Relaxed point defects in ScLu3S6 (R3)

Each is one defect in a periodic cell, named by the atoms that it adds and removes. Nearby atoms may have rearranged, and its site needn't be the most stable one. Unless it was free, the lattice is the bulk crystal's, which may come from another functional.

One S vacancy (Lu15S29Sc5, charge +2), loosely relaxed in r2SCAN:
49
Lattice="0 -7.6804 -6.0124 9.9772 -5.7603 0 -3.3257 -9.6005 6.0124" pbc="T T T"
Lu 6.638 -11.521 -5.495
S 7.986 -13.446 -4.294
S 4.312 -11.725 -4.264
S 1.036 -9.371 -4.328
Lu 6.69 -15.348 -3.031
Lu 3.292 -9.651 -3.032
Lu 0.031 -7.659 -2.478
Lu 3.327 -13.43 -2.406
Lu 6.694 -7.699 -2.44
S 8.909 -11.327 -1.272
S 5.433 -9.722 -1.287
S 9.043 -7.769 -1.259
S 5.519 -5.612 -1.258
S 5.589 -17.099 -1.241
S 1.939 -15.336 -1.184
S 5.713 -13.551 -1.244
S 2.188 -11.334 -1.237
S -1.23 -9.658 -1.216
S 2.375 -7.788 -1.239
S 2.047 -3.944 -1.222
Sc 6.619 -23.011 -0.004
Sc 3.368 -17.297 -0.005
Sc 6.718 -11.547 -0.045
Sc 3.316 -5.769 0.058
Sc 0.125 -11.241 0.201
Lu 3.464 -9.55 0.464
Lu -0.017 -3.822 0.534
Lu 6.644 -15.314 0.559
Lu 0.072 -15.553 0.693
S 4.564 -11.662 1.592
S 4.381 -18.997 1.682
S 1.376 -17.427 1.732
S 4.28 -15.551 1.707
S -2.348 -15.488 1.668
S 0.886 -13.244 1.683
S -1.952 -11.49 1.716
S 7.704 -13.209 1.8
S 7.641 -9.839 1.804
S 4.346 -7.486 1.781
S 1.287 -5.744 1.794
S 1.214 -9.835 1.879
Lu 0.107 -7.792 2.867
Lu 6.665 -19.178 2.965
Lu 3.196 -13.509 2.952
Lu 6.326 -11.521 3.397
Lu -0.055 -11.54 3.684
S 5.335 -13.54 4.712
S 2.363 -11.621 4.733
S -1.109 -9.267 4.735

One S vacancy (Lu15S29Sc5, charge +1, atomic moments summing to 0.3 μB), loosely relaxed in r2SCAN:
49
Lattice="0 -7.6804 -6.0124 9.9772 -5.7603 0 -3.3257 -9.6005 6.0124" pbc="T T T"
Sc 9.961 -13.43 -6.003
Lu 6.645 -11.518 -5.493
S 7.978 -13.453 -4.287
S 4.316 -11.708 -4.269
S 1.034 -9.39 -4.306
Lu 6.676 -15.36 -3.03
Lu 3.318 -9.613 -3.029
Lu 0.015 -7.68 -2.461
Lu 3.328 -13.432 -2.43
Lu 6.667 -7.687 -2.441
S 8.897 -11.34 -1.262
S 5.408 -9.698 -1.255
S 9.022 -7.777 -1.252
S 5.532 -5.592 -1.253
S 5.575 -17.112 -1.248
S 2.012 -15.388 -1.218
S 5.7 -13.549 -1.244
S 2.219 -11.337 -1.241
S -1.243 -9.689 -1.241
S 2.366 -7.784 -1.236
S 2.053 -3.93 -1.234
Sc 3.34 -17.281 0.005
Sc 6.696 -11.539 -0.005
Sc 3.319 -5.762 0.042
Sc 0.066 -11.402 0.107
Lu 6.654 -15.347 0.533
Lu 3.395 -9.576 0.505
Lu -0.006 -3.827 0.526
Lu 0.021 -15.436 0.571
S 4.353 -18.999 1.709
S 1.333 -17.324 1.726
S -2.346 -15.516 1.698
S 4.307 -15.549 1.724
S 0.96 -13.246 1.7
S 7.703 -13.236 1.746
S 4.646 -11.581 1.712
S -1.983 -11.542 1.702
S 1.053 -9.789 1.779
S 7.66 -9.817 1.779
S 4.351 -7.483 1.755
S 1.302 -5.751 1.768
Lu 6.653 -19.194 2.974
Lu 3.263 -13.477 2.971
Lu 0.043 -7.711 2.957
Lu 6.549 -11.542 3.504
Lu -0.033 -11.536 3.614
S 5.363 -13.532 4.741
S -1.117 -9.352 4.738
S 2.352 -11.62 4.751

One Lu vacancy (Lu14S30Sc5, charge -3), loosely relaxed in r2SCAN:
49
Lattice="0 -7.6804 -6.0124 9.9772 -5.7603 0 -3.3257 -9.6005 6.0124" pbc="T T T"
Sc 0.03 -7.692 -5.976
Lu 6.663 -11.53 -5.498
S 7.956 -13.465 -4.26
S 4.361 -11.702 -4.256
S 0.986 -9.442 -4.231
Lu 6.627 -15.383 -3
Lu 3.339 -9.605 -3.03
Lu 3.188 -13.526 -2.504
Lu -0.004 -7.671 -2.436
Lu 6.634 -7.693 -2.447
S 5.609 -13.551 -1.272
S 2.246 -11.358 -1.272
S 8.864 -11.334 -1.269
S -1.27 -9.656 -1.25
S 2.367 -7.764 -1.275
S 2.071 -3.853 -1.261
S 5.593 -17.146 -1.241
S 2.14 -15.494 -1.198
S -0.957 -13.428 -1.173
S 5.375 -9.682 -1.239
S 8.977 -7.8 -1.209
S 5.558 -5.584 -1.244
Sc 3.34 -17.25 0.022
Sc 6.631 -11.6 0.068
Sc 0.04 -11.508 0.08
Sc 3.256 -5.708 0.052
Lu -0.004 -15.349 0.308
Lu 6.674 -15.299 0.528
Lu 3.252 -9.601 0.535
Lu 0.02 -3.895 0.54
S 4.359 -19.02 1.738
S 1.314 -17.287 1.732
S 7.652 -13.224 1.67
S 0.989 -9.789 1.7
S 7.632 -9.768 1.724
S 4.363 -7.489 1.69
S 1.337 -5.785 1.657
S -2.319 -15.539 1.75
S 4.352 -15.545 1.786
S 0.981 -13.307 1.773
S -2.035 -11.489 1.768
S 4.624 -11.494 1.763
Lu -3.301 -13.426 2.992
Lu 3.305 -13.424 2.981
Lu 6.796 -11.597 3.547
Lu 0.009 -11.363 3.524
S 5.391 -13.512 4.776
S 2.354 -11.626 4.788
S -1.19 -9.468 4.821

One Lu vacancy (Lu14S30Sc5, charge -2, atomic moments summing to 0.7 μB), loosely relaxed in r2SCAN:
49
Lattice="0 -7.6804 -6.0124 9.9772 -5.7603 0 -3.3257 -9.6005 6.0124" pbc="T T T"
Sc 0.013 -7.682 -5.975
Lu 6.653 -11.52 -5.49
S 7.956 -13.457 -4.263
S 4.344 -11.717 -4.26
S 0.989 -9.438 -4.242
Lu 3.341 -9.608 -3.053
Lu 6.632 -15.37 -2.999
Lu 3.183 -13.532 -2.491
Lu -0.002 -7.66 -2.449
Lu 6.644 -7.682 -2.447
S 5.612 -13.545 -1.27
S 2.236 -11.349 -1.279
S 8.863 -11.332 -1.273
S 5.393 -9.693 -1.266
S 2.364 -7.782 -1.266
S 2.058 -3.875 -1.252
S 5.585 -17.13 -1.244
S 2.132 -15.503 -1.201
S -0.958 -13.441 -1.191
S -1.258 -9.634 -1.219
S 8.986 -7.795 -1.212
S 5.553 -5.577 -1.247
Sc 3.331 -17.251 0.03
Sc 6.644 -11.589 0.046
Sc 0.008 -11.525 0.039
Sc 3.269 -5.725 0.049
Lu 0.002 -15.343 0.319
Lu 6.652 -15.312 0.528
Lu 3.329 -9.602 0.486
Lu 0.004 -3.894 0.544
S 4.352 -19.015 1.741
S 1.311 -17.27 1.737
S 7.622 -13.222 1.686
S 1.056 -9.856 1.729
S 7.622 -9.765 1.73
S 4.364 -7.496 1.699
S 1.33 -5.809 1.653
S -2.308 -15.533 1.752
S 4.344 -15.541 1.786
S 0.992 -13.261 1.783
S -2.02 -11.479 1.769
S 4.631 -11.507 1.756
Lu -3.309 -13.423 2.984
Lu 3.323 -13.428 2.994
Lu 6.773 -11.57 3.559
Lu -0.021 -11.402 3.579
S 5.389 -13.503 4.784
S 2.35 -11.621 4.783
S -1.19 -9.451 4.819

One Sc vacancy (Lu15S30Sc4, charge -3), loosely relaxed in r2SCAN:
49
Lattice="0 -7.6804 -6.0124 9.9772 -5.7603 0 -3.3257 -9.6005 6.0124" pbc="T T T"
Lu 6.765 -11.593 -5.523
S 4.363 -11.699 -4.288
S 7.883 -13.491 -4.209
S 1.088 -9.487 -4.206
Lu 6.664 -15.347 -2.997
Lu 3.33 -9.605 -3.043
Lu 9.924 -9.599 -2.968
Lu 0.012 -7.678 -2.659
Lu 3.328 -13.424 -2.477
Lu 6.71 -7.676 -2.43
S -0.974 -13.522 -1.265
S 5.408 -9.683 -1.253
S 8.965 -7.837 -1.26
S 5.523 -5.581 -1.269
S 5.534 -17.112 -1.235
S 2.089 -15.372 -1.222
S 5.646 -13.543 -1.191
S 2.253 -11.363 -1.226
S 8.921 -11.421 -1.201
S -1.263 -9.661 -1.22
S 2.363 -7.779 -1.245
S 2.073 -3.871 -1.207
Sc 3.284 -17.281 0.024
Sc -0.007 -11.534 0.025
Sc 6.704 -11.515 0.02
Sc 3.3 -5.738 0.019
Lu -0.126 -15.408 0.511
Lu 6.65 -15.366 0.535
Lu 3.34 -9.584 0.486
Lu -0.014 -3.725 0.51
S 4.313 -19.009 1.709
S 1.316 -17.272 1.746
S 4.302 -15.533 1.728
S 7.685 -13.252 1.723
S 1.011 -13.248 1.705
S -2.024 -11.55 1.721
S 4.647 -11.516 1.702
S 1.016 -9.78 1.698
S 4.349 -7.494 1.733
S 1.315 -5.766 1.723
S -2.32 -15.438 1.814
S 7.633 -9.787 1.762
Lu 3.342 -13.404 3.005
Lu 0.021 -7.722 3.013
Lu 6.607 -11.573 3.581
Lu -0.031 -11.47 3.57
S 5.339 -13.482 4.702
S -1.026 -9.399 4.707
S 2.307 -11.616 4.779

One Sc vacancy (Lu15S30Sc4, charge -2, atomic moments summing to 0.7 μB), loosely relaxed in r2SCAN:
49
Lattice="0 -7.6804 -6.0124 9.9772 -5.7603 0 -3.3257 -9.6005 6.0124" pbc="T T T"
Lu 6.747 -11.593 -5.514
S 4.348 -11.704 -4.299
S 7.911 -13.472 -4.204
S 1.087 -9.468 -4.225
Lu 6.663 -15.343 -3.006
Lu 3.343 -9.61 -3.041
Lu 9.906 -9.57 -2.972
Lu 0.002 -7.706 -2.606
Lu 3.327 -13.424 -2.473
Lu 6.685 -7.662 -2.434
S -0.968 -13.535 -1.265
S 5.409 -9.682 -1.252
S 2.362 -7.783 -1.254
S 5.524 -5.572 -1.269
S 5.537 -17.106 -1.231
S 2.082 -15.392 -1.237
S 5.648 -13.541 -1.195
S 2.241 -11.357 -1.237
S 8.911 -11.389 -1.22
S -1.265 -9.664 -1.219
S 8.972 -7.817 -1.244
S 2.057 -3.912 -1.243
Sc 3.293 -17.278 0.024
Sc -0.004 -11.536 0.014
Sc 6.693 -11.517 0.027
Sc 3.313 -5.761 0.022
Lu -0.086 -15.394 0.501
Lu 6.643 -15.362 0.537
Lu 3.338 -9.589 0.492
Lu -0.01 -3.737 0.525
S 4.306 -19.006 1.717
S 1.314 -17.27 1.743
S 4.3 -15.531 1.732
S 1.018 -13.253 1.706
S 7.679 -13.256 1.736
S -2.026 -11.552 1.718
S 4.651 -11.51 1.706
S 1.008 -9.792 1.698
S 4.346 -7.495 1.732
S 1.317 -5.766 1.718
S -2.315 -15.44 1.823
S 7.64 -9.785 1.757
Lu 3.355 -13.398 3.008
Lu 0.02 -7.714 2.987
Lu -0.027 -11.5 3.549
Lu 6.615 -11.559 3.589
S 5.338 -13.47 4.73
S -1.006 -9.417 4.719
S 2.302 -11.616 4.784

One interstitial S atom (Lu15S31Sc5, charge -2), relaxed in r2SCAN:
51
Lattice="0 -7.6804 -6.0124 9.9772 -5.7603 0 -3.3257 -9.6005 6.0124" pbc="T T T"
Lu 6.662 -11.515 -5.527
S 7.922 -13.413 -4.263
S 0.703 -9.355 -4.056
S 4.702 -11.909 -3.877
Lu 3.231 -9.735 -3.204
Lu 6.689 -15.357 -3.002
Lu 3.348 -13.519 -2.364
Lu 6.578 -7.668 -2.408
Lu 0.039 -7.545 -2.353
S 1.874 -4.563 -1.776
S 8.761 -11.275 -1.254
S 2.397 -7.801 -1.253
S 9.018 -7.805 -1.301
S 5.528 -5.529 -1.25
S 5.569 -17.114 -1.203
S 2.014 -15.468 -1.197
S -0.955 -13.535 -1.228
S 2.208 -11.386 -1.24
S 5.35 -9.67 -1.241
S -1.254 -9.623 -1.154
S 5.683 -13.593 -1.114
Sc 3.287 -17.287 0.034
Sc 9.913 -5.817 0.045
Sc 0.013 -11.505 0.104
Sc 6.633 -11.46 0.054
Sc 3.334 -5.49 0.133
S 2.827 -2.906 0.299
Lu 0.267 -3.796 0.381
Lu -0.079 -15.383 0.536
Lu 3.282 -9.553 0.486
Lu 6.668 -15.368 0.58
S -2.487 -15.549 1.56
S 4.218 -18.99 1.729
S 7.69 -13.234 1.749
S 7.729 -9.762 1.744
S 1.281 -17.28 1.766
S 4.301 -15.554 1.763
S 0.996 -13.287 1.757
S -2.011 -11.55 1.789
S 4.645 -11.49 1.75
S 1.01 -9.858 1.826
S 4.356 -7.511 1.766
S 1.334 -5.786 1.785
Lu 6.525 -19.218 2.864
Lu 3.332 -13.409 2.958
Lu 0.002 -7.742 2.995
Lu 6.687 -11.489 3.553
Lu -0.138 -11.775 3.816
S 5.385 -13.517 4.725
S 2.414 -11.58 4.705
S -1.146 -9.434 4.749

One interstitial S atom (Lu15S31Sc5, charge -1, atomic moments summing to 0.7 μB), loosely relaxed in r2SCAN:
51
Lattice="0 -7.6804 -6.0124 9.9772 -5.7603 0 -3.3257 -9.6005 6.0124" pbc="T T T"
Sc 9.927 -13.473 -5.951
Lu 6.658 -11.519 -5.531
S 7.925 -13.416 -4.259
S 0.771 -9.36 -4.103
S 4.647 -11.847 -3.896
Lu 3.231 -9.692 -3.131
Lu 6.679 -15.363 -3.007
Lu 3.33 -13.505 -2.353
Lu 6.583 -7.668 -2.405
Lu -0.018 -7.6 -2.355
S 1.909 -4.43 -1.731
S 8.776 -11.278 -1.262
S 9.022 -7.795 -1.271
S 5.531 -5.536 -1.256
S 5.561 -17.108 -1.216
S 2.012 -15.464 -1.197
S -0.969 -13.546 -1.213
S 2.2 -11.369 -1.237
S -1.263 -9.653 -1.176
S 5.34 -9.658 -1.227
S 2.366 -7.783 -1.241
S 5.684 -13.577 -1.145
Sc 3.297 -17.277 0.029
Sc 6.633 -11.468 0.048
Sc 0 -11.518 0.086
Sc 3.349 -5.618 0.124
S 2.865 -3.109 0.17
Lu 0.182 -3.831 0.424
Lu -0.066 -15.385 0.547
Lu 3.281 -9.562 0.503
Lu 6.658 -15.36 0.564
S 4.204 -18.995 1.73
S -2.44 -15.535 1.671
S 1.02 -13.278 1.743
S 7.682 -13.233 1.743
S 4.649 -11.492 1.746
S 7.723 -9.766 1.745
S 1.275 -17.306 1.756
S 4.305 -15.558 1.766
S -2.01 -11.536 1.781
S 0.993 -9.844 1.819
S 4.347 -7.504 1.772
S 1.332 -5.79 1.786
Lu 6.491 -19.175 2.858
Lu 3.35 -13.416 2.961
Lu -0.013 -7.727 3.007
Lu 6.678 -11.493 3.561
Lu -0.055 -11.685 3.72
S 2.441 -11.575 4.704
S 5.4 -13.515 4.755
S -1.139 -9.446 4.771

One interstitial S atom (Lu15S31Sc5, charge -3, atomic moments summing to 0.6 μB), loosely relaxed in r2SCAN:
51
Lattice="0 -7.6804 -6.0124 9.9772 -5.7603 0 -3.3257 -9.6005 6.0124" pbc="T T T"
Lu 6.642 -11.518 -5.525
S 7.917 -13.424 -4.27
S 0.706 -9.355 -4.061
S 4.722 -11.897 -3.84
Lu 3.237 -9.731 -3.202
Lu 6.688 -15.358 -3.001
Lu 3.321 -13.522 -2.388
Lu 6.577 -7.671 -2.414
Lu 0.044 -7.548 -2.355
S 1.88 -4.545 -1.781
S 2.202 -11.383 -1.254
S 8.766 -11.288 -1.25
S 9.004 -7.816 -1.292
S 5.533 -5.529 -1.273
S 5.583 -17.119 -1.211
S 2.001 -15.46 -1.193
S -0.964 -13.537 -1.222
S 5.351 -9.667 -1.229
S -1.254 -9.614 -1.15
S 2.391 -7.808 -1.249
S 5.668 -13.602 -1.111
Sc 3.288 -17.267 0.032
Sc 9.912 -5.805 0.04
Sc 0.014 -11.511 0.109
Sc 6.634 -11.465 0.05
Sc 3.353 -5.46 0.155
S 2.842 -2.896 0.304
Lu 0.285 -3.798 0.373
Lu -0.083 -15.403 0.525
Lu 3.279 -9.558 0.485
Lu 6.663 -15.375 0.58
S -2.496 -15.545 1.565
S 4.222 -18.994 1.722
S 1.001 -13.291 1.749
S 7.729 -9.764 1.744
S 1.28 -17.283 1.771
S 4.303 -15.545 1.77
S 7.68 -13.248 1.76
S -2.014 -11.553 1.785
S 4.645 -11.488 1.75
S 1.013 -9.856 1.833
S 4.364 -7.518 1.765
S 1.325 -5.806 1.761
Lu 6.52 -19.209 2.875
Lu 3.335 -13.412 2.97
Lu 0.018 -7.718 2.999
Lu 6.689 -11.499 3.554
Lu -0.132 -11.773 3.81
S 5.385 -13.506 4.733
S 2.413 -11.574 4.702
S -1.149 -9.443 4.739

One interstitial Lu atom (Lu16S30Sc5, charge +3), relaxed in r2SCAN:
51
Lattice="0 -7.6804 -6.0124 9.9772 -5.7603 0 -3.3257 -9.6005 6.0124" pbc="T T T"
Lu 6.603 -11.552 -5.906
S 0.949 -9.392 -4.264
S 7.822 -13.362 -4.24
S 4.421 -11.678 -4.248
Lu 6.599 -15.41 -2.982
Lu 3.245 -9.59 -3.028
Lu 6.608 -11.526 -2.715
Lu 6.614 -7.642 -2.456
Lu 3.223 -13.487 -2.437
Lu 0.001 -7.704 -2.422
S 5.396 -5.57 -1.418
S 5.493 -17.063 -1.198
S 2.003 -15.447 -1.223
S -0.97 -13.558 -1.205
S 5.631 -13.444 -1.177
S 8.762 -11.391 -1.186
S 2.232 -11.34 -1.241
S 5.415 -9.719 -1.197
S -1.32 -9.636 -1.221
S 2.353 -7.789 -1.246
S 8.932 -7.809 -1.194
S 2.008 -3.934 -1.221
Sc 3.229 -17.278 -0.015
Sc -0.024 -11.517 -0.006
Sc 3.267 -5.798 0.01
Sc 6.623 -11.496 0.455
Lu -0.068 -15.387 0.573
Lu 6.665 -15.391 0.58
Lu 3.223 -9.586 0.575
Lu -0.012 -3.815 0.561
S 1.295 -17.362 1.714
S 4.298 -15.627 1.706
S -2.439 -15.545 1.739
S 0.954 -13.237 1.692
S -2.041 -11.576 1.724
S 0.9 -9.769 1.723
S 4.336 -7.463 1.712
S 1.305 -5.772 1.728
S 4.266 -19.176 1.75
S 7.575 -13.28 1.872
S 4.606 -11.406 1.884
S 7.707 -9.802 1.914
Lu 3.282 -13.466 2.773
Lu -3.323 -13.415 3.012
Lu -0.042 -7.679 3.01
Lu -0.04 -11.535 3.554
Lu 6.622 -11.523 3.787
S 5.359 -13.663 4.622
S 2.375 -11.587 4.625
S -1.123 -9.443 4.78
Sc -3.311 -9.61 6.004

One interstitial Lu atom (Lu16S30Sc5, charge +2, atomic moments summing to 0.7 μB), loosely relaxed in r2SCAN:
51
Lattice="0 -7.6804 -6.0124 9.9772 -5.7603 0 -3.3257 -9.6005 6.0124" pbc="T T T"
Lu 6.612 -11.547 -5.832
S 0.976 -9.397 -4.268
S 7.831 -13.386 -4.234
S 4.4 -11.678 -4.236
Lu 6.592 -15.411 -2.972
Lu 3.268 -9.581 -3.004
Lu -0.002 -3.835 -2.987
Lu 6.612 -11.526 -2.68
Lu 6.617 -7.645 -2.467
Lu 3.236 -13.476 -2.447
Lu -0.018 -7.708 -2.434
S 5.418 -5.578 -1.38
S 5.516 -17.11 -1.187
S 2.011 -15.447 -1.236
S -0.98 -13.554 -1.211
S 5.607 -13.491 -1.188
S 8.817 -11.388 -1.202
S 2.219 -11.346 -1.238
S 5.397 -9.668 -1.21
S -1.317 -9.643 -1.211
S 2.322 -7.782 -1.234
S 8.935 -7.805 -1.198
S 2.016 -3.915 -1.205
Sc 3.254 -17.282 -0.012
Sc -0.034 -11.523 0.008
Sc 3.277 -5.792 0.017
Sc 9.974 -5.765 -0.001
Sc 6.613 -11.503 0.347
Lu -0.054 -15.387 0.552
Lu 6.649 -15.385 0.575
Lu 3.24 -9.595 0.566
Lu -0.036 -3.818 0.572
S 1.296 -17.358 1.704
S 4.281 -15.59 1.703
S -2.42 -15.546 1.733
S 0.949 -13.246 1.708
S -2.047 -11.573 1.736
S 0.915 -9.774 1.728
S 4.332 -7.47 1.711
S 1.294 -5.778 1.73
S 4.279 -19.149 1.757
S 7.602 -13.294 1.831
S 4.584 -11.427 1.86
S 7.68 -9.774 1.88
Lu 3.276 -13.449 2.829
Lu -0.053 -7.681 3.001
Lu -0.04 -11.528 3.563
Lu 6.629 -11.532 3.676
S 5.365 -13.639 4.646
S 2.355 -11.589 4.667
S -1.135 -9.441 4.781

One interstitial Sc atom (Lu15S30Sc6, charge +3), relaxed in r2SCAN:
51
Lattice="0 -7.6804 -6.0124 9.9772 -5.7603 0 -3.3257 -9.6005 6.0124" pbc="T T T"
Lu 6.606 -11.551 -5.876
S 0.937 -9.396 -4.26
S 7.812 -13.317 -4.197
S 4.465 -11.689 -4.207
Lu 6.602 -15.398 -2.992
Lu 3.246 -9.605 -3.032
Sc 6.609 -11.528 -2.714
Lu 3.241 -13.484 -2.43
Lu -0.002 -7.694 -2.417
Lu 6.61 -7.658 -2.448
S 5.408 -5.581 -1.396
S 5.49 -17.058 -1.204
S 2.009 -15.447 -1.218
S -0.977 -13.559 -1.206
S 5.666 -13.413 -1.217
S 8.717 -11.379 -1.228
S 2.226 -11.346 -1.243
S 5.43 -9.768 -1.238
S -1.316 -9.642 -1.226
S 2.361 -7.795 -1.248
S 8.93 -7.8 -1.187
S 2.002 -3.943 -1.219
Sc -3.307 -17.281 0
Sc 3.228 -17.282 -0.009
Sc -0.027 -11.521 -0.002
Sc 3.272 -5.807 0.015
Sc 6.621 -11.502 0.422
Lu -0.065 -15.386 0.576
Lu 6.663 -15.383 0.569
Lu 3.229 -9.6 0.567
Lu -0.021 -3.817 0.556
S 1.293 -17.363 1.718
S 4.303 -15.636 1.714
S -2.434 -15.538 1.746
S 0.958 -13.239 1.699
S -2.048 -11.568 1.723
S 0.907 -9.772 1.725
S 4.333 -7.474 1.712
S 1.313 -5.763 1.733
S 4.236 -19.212 1.798
S 7.586 -13.276 1.856
S 4.603 -11.432 1.866
S 7.692 -9.797 1.893
Lu 3.285 -13.478 2.8
Lu 6.641 -19.168 3.011
Lu -0.037 -7.678 3.013
Lu -0.046 -11.537 3.553
Lu 6.619 -11.517 3.761
S 5.366 -13.649 4.639
S 2.366 -11.593 4.639
S -1.123 -9.442 4.782

One interstitial Sc atom (Lu15S30Sc6, charge +2, atomic moments summing to 0.7 μB), relaxed in r2SCAN:
51
Lattice="0 -7.6804 -6.0124 9.9772 -5.7603 0 -3.3257 -9.6005 6.0124" pbc="T T T"
Sc 0 -7.678 -6.01
Lu 6.612 -11.55 -5.789
S 0.959 -9.396 -4.266
S 7.832 -13.358 -4.197
S 4.426 -11.695 -4.2
Lu 6.6 -15.407 -2.985
Lu 3.263 -9.594 -3.019
Lu 9.97 -9.589 -2.996
Sc 6.611 -11.529 -2.679
Lu 6.615 -7.656 -2.457
Lu 3.24 -13.478 -2.438
Lu -0.015 -7.7 -2.421
S 5.428 -5.582 -1.368
S 5.504 -17.092 -1.193
S 2.012 -15.455 -1.231
S -0.98 -13.555 -1.216
S 5.636 -13.476 -1.222
S 8.78 -11.37 -1.228
S 2.215 -11.345 -1.24
S -1.315 -9.653 -1.218
S 5.396 -9.711 -1.238
S 2.343 -7.789 -1.238
S 8.936 -7.798 -1.195
S 2.013 -3.924 -1.207
Sc 3.246 -17.288 -0.005
Sc -0.034 -11.527 0.012
Sc 3.281 -5.797 0.019
Sc 6.609 -11.509 0.298
Lu -0.054 -15.383 0.555
Lu 6.653 -15.381 0.572
Lu 3.237 -9.602 0.569
Lu -0.033 -3.817 0.565
S 1.293 -17.351 1.716
S 4.288 -15.603 1.71
S -2.415 -15.546 1.741
S 0.955 -13.247 1.715
S -2.047 -11.566 1.737
S 0.918 -9.781 1.736
S 4.329 -7.478 1.716
S 1.299 -5.772 1.729
S 4.256 -19.168 1.797
S 7.608 -13.273 1.818
S 4.597 -11.449 1.841
S 7.665 -9.785 1.852
Lu 3.283 -13.46 2.844
Lu -0.043 -7.681 2.999
Lu -0.045 -11.533 3.567
Lu 6.624 -11.522 3.681
S 5.361 -13.624 4.663
S 2.352 -11.601 4.673
S -1.135 -9.437 4.777

S in place of one Lu atom (Lu14S31Sc5, charge +1), loosely relaxed in r2SCAN:
50
Lattice="0 -7.6804 -6.0124 9.9772 -5.7603 0 -3.3257 -9.6005 6.0124" pbc="T T T"
Lu 6.608 -11.516 -5.462
S 7.957 -13.45 -4.279
S 4.177 -11.781 -4.276
S 1.002 -9.439 -4.273
Lu 3.309 -9.605 -3.054
Lu 6.659 -15.355 -3.03
Lu 0.003 -7.683 -2.487
Lu 6.667 -7.668 -2.459
Lu 3.303 -13.495 -2.344
S 5.387 -9.683 -1.257
S 5.549 -5.579 -1.256
S 5.567 -17.114 -1.24
S 2.119 -15.475 -1.2
S -0.946 -13.481 -1.243
S 5.712 -13.535 -1.209
S 8.904 -11.363 -1.245
S 2.215 -11.332 -1.213
S -1.27 -9.64 -1.232
S 2.344 -7.84 -1.208
S 9.01 -7.797 -1.232
S 2.057 -3.968 -1.208
Sc -3.306 -17.255 0.006
Sc 3.302 -17.273 0.04
Sc -0.098 -11.567 -0.04
Sc 6.694 -11.456 -0.043
Sc 3.378 -5.85 -0.035
Lu 0.022 -15.332 0.412
Lu 6.639 -15.412 0.506
Lu 3.402 -9.637 0.513
Lu -0.038 -3.815 0.504
S 4.335 -19.023 1.749
S -2.298 -15.545 1.746
S 1.033 -13.072 1.729
S 4.771 -11.615 1.714
S 7.643 -9.802 1.744
S 1.308 -17.263 1.762
S 4.341 -15.524 1.766
S 7.946 -13.3 1.768
S -2.004 -11.504 1.775
S 0.873 -9.495 1.788
S 4.324 -7.516 1.758
S 1.184 -5.988 1.763
S 0.024 -7.715 2.508
Lu -3.32 -13.457 2.97
Lu 3.317 -13.418 2.989
Lu 6.708 -11.517 3.64
Lu -0.074 -11.491 3.67
S 5.362 -13.496 4.787
S 2.338 -11.611 4.772
S -1.145 -9.41 4.804

S in place of one Lu atom (Lu14S31Sc5, charge -1), loosely relaxed in r2SCAN:
50
Lattice="0 -7.6804 -6.0124 9.9772 -5.7603 0 -3.3257 -9.6005 6.0124" pbc="T T T"
Sc 0.036 -7.67 -5.948
Lu 6.64 -11.521 -5.439
S 4.247 -11.753 -4.266
S 7.963 -13.452 -4.227
S 0.972 -9.461 -4.202
Lu 3.33 -9.608 -3.057
Lu 6.66 -15.394 -3.008
Lu 3.296 -13.53 -2.38
Lu -0.006 -7.676 -2.399
Lu 6.654 -7.691 -2.439
S 5.668 -13.558 -1.265
S 2.236 -11.356 -1.259
S 5.405 -9.725 -1.277
S 2.383 -7.79 -1.253
S 5.547 -17.131 -1.243
S 2.132 -15.475 -1.173
S -0.95 -13.433 -1.198
S 8.873 -11.345 -1.216
S -1.276 -9.654 -1.197
S 8.998 -7.804 -1.19
S 5.577 -5.582 -1.234
S 2.073 -3.899 -1.22
Sc 3.306 -17.248 0.048
Sc -0.029 -11.541 0.023
Sc 3.373 -5.785 -0.021
Sc 6.631 -11.587 0.078
Lu 0.005 -15.325 0.351
Lu 6.604 -15.381 0.525
Lu 3.402 -9.613 0.466
Lu -0.013 -3.848 0.527
S 0.123 -7.722 1.698
S 4.376 -7.499 1.707
S 1.363 -5.916 1.715
S 4.358 -19.016 1.761
S 1.301 -17.256 1.767
S -2.291 -15.55 1.793
S 4.32 -15.542 1.808
S 7.428 -13.289 1.763
S 1.019 -13.138 1.773
S -2 -11.469 1.807
S 4.626 -11.48 1.791
S 7.656 -9.814 1.764
S 1.083 -9.646 1.798
Lu -3.304 -13.441 2.994
Lu 3.321 -13.406 3.012
Lu 6.729 -11.566 3.635
Lu -0.04 -11.42 3.655
S 5.36 -13.503 4.837
S 2.333 -11.627 4.827
S -1.178 -9.425 4.838

S in place of one Lu atom (Lu14S31Sc5, charge -3), loosely relaxed in r2SCAN:
50
Lattice="0 -7.6804 -6.0124 9.9772 -5.7603 0 -3.3257 -9.6005 6.0124" pbc="T T T"
Sc 0.081 -7.707 -5.949
Lu 6.671 -11.505 -5.466
S 7.989 -13.459 -4.258
S 4.397 -11.706 -4.224
S 1.028 -9.456 -4.227
Lu 6.672 -15.357 -3.035
Lu 3.377 -9.621 -2.989
Lu 3.235 -13.537 -2.468
Lu 0.023 -7.68 -2.43
Lu 6.663 -7.704 -2.414
S 8.895 -11.265 -1.378
S -1.215 -9.819 -1.401
S 5.667 -13.538 -1.255
S 2.114 -3.853 -1.264
S 5.535 -17.016 -1.205
S 2.145 -15.492 -1.187
S -0.95 -13.46 -1.15
S 2.297 -11.378 -1.245
S 5.429 -9.706 -1.202
S 2.385 -7.768 -1.249
S 9.016 -7.789 -1.201
S 5.596 -5.583 -1.215
Sc 3.316 -17.225 0.087
Sc 0.092 -11.534 0.081
Sc 3.295 -5.696 0.064
Sc 6.7 -11.687 0.211
Lu 0.02 -15.36 0.338
Lu 6.774 -15.284 0.482
Lu 3.301 -9.605 0.548
Lu 0.043 -3.903 0.515
S -1.435 -7.448 0.866
S 4.397 -18.998 1.741
S 1.036 -9.821 1.704
S 4.389 -7.484 1.705
S 1.408 -5.724 1.686
S 1.325 -17.285 1.779
S 4.381 -15.56 1.798
S -2.282 -15.548 1.765
S 1.023 -13.325 1.789
S -1.978 -11.471 1.753
S 4.634 -11.45 1.845
S 7.679 -9.861 1.798
S 7.175 -13.557 2.359
Lu -3.246 -13.404 2.969
Lu 3.348 -13.443 2.998
Lu 0.06 -11.381 3.533
Lu 6.705 -11.402 3.792
S 5.406 -13.492 4.844
S 2.384 -11.623 4.813
S -1.121 -9.522 4.883
